Relaxed structures: I4/mmm In(101) on P63/mmc Zr3Al3C5(0001)

1 cell of In(101) on 1 of Zr3Al3C5(0001), with [010] along [11-20]; the film is strained by +1.1% and +0.5% in the plane and −1.3% along its normal. The learned potential PET-MAD placed the film on the substrate, for up to three pairs of terminations. DFT then relaxed up to 6 Å on each side of the interface, with the rest of the substrate held and the rest of the film rigid, and the same atoms of each slab alone.

The interface (3 Al, 5 C, 5 In and 3 Zr atoms), relaxed in r2SCAN+rVV10:
16
Lattice="3.3443 0 0 -1.6721 2.8962 0 0 0 38.4" pbc="T T F"
Al 1.669 2.894 6.611
C 1.669 0.963 6.813
Al 1.674 0.967 8.778
C 0.001 0.001 9.659
Zr 0 1.931 11.084
C 1.672 0.965 12.337
Zr 0 0.001 13.735
C 0.004 1.929 15.111
Zr 1.678 0.963 16.394
C -1.662 2.891 17.919
Al 0.01 1.926 18.666
In -0.007 1.937 21.431
In 3.315 0.031 23.921
In 1.693 0.979 26.494
In 0.027 1.967 29.084
In 0.025 0.06 31.77

The slab of P63/mmc Zr3Al3C5(0001) alone (3 Al, 5 C and 3 Zr atoms), relaxed in r2SCAN+rVV10:
11
Lattice="3.3443 0 0 -1.6721 2.8962 0 0 0 25.6" pbc="T T F"
Al 1.669 2.894 6.824
C 1.669 0.963 7.026
Al 1.674 0.967 8.992
C 0.001 0.001 9.873
Zr 0 1.931 11.297
C 1.672 0.965 12.55
Zr 3.34 0.003 13.939
C -0.003 1.933 15.338
Zr 1.672 0.966 16.547
C 3.339 0.003 18.276
Al -0.005 1.934 18.788

The strained slab of I4/mmm In(101) alone (5 In atoms), relaxed in r2SCAN+rVV10:
5
Lattice="3.3443 0 0 -1.6721 2.8962 0 0 0 24" pbc="T T F"
In 0.112 1.89 6.743
In 3.234 0.094 9.415
In 1.669 1.002 11.987
In 0.003 1.99 14.578
In 0 0.084 17.264

The interface (3 Al, 5 C, 5 In and 3 Zr atoms), relaxed in r2SCAN+rVV10:
16
Lattice="3.3443 0 0 -1.6721 2.8962 0 0 0 38.4" pbc="T T F"
Al 0.001 1.932 6.673
C -1.671 2.896 7.11
Zr 1.67 0.966 8.892
C -0.001 1.929 10.102
Zr 0 0 11.5
C 1.672 0.965 12.884
Zr 0.002 1.93 14.133
C -1.67 2.895 15.68
Al 1.674 0.965 16.405
C 1.676 0.964 18.42
Al -1.668 2.895 18.419
In 1.67 0.969 20.864
In 1.735 0.933 23.868
In -1.615 2.891 26.432
In 0.08 1.931 29.023
In 1.772 0.981 31.708

The slab of P63/mmc Zr3Al3C5(0001) alone (3 Al, 5 C and 3 Zr atoms), relaxed in r2SCAN+rVV10:
11
Lattice="3.3443 0 0 -1.6721 2.8962 0 0 0 25.6" pbc="T T F"
Al 0.001 1.932 6.801
C -1.671 2.896 7.237
Zr 1.67 0.966 9.02
C -0.001 1.929 10.229
Zr 0 0 11.627
C 1.672 0.965 13.012
Zr -0.002 1.931 14.323
C -1.671 2.894 15.746
Al 1.672 0.964 16.625
C 1.669 0.965 18.594
Al 3.333 0.004 18.791
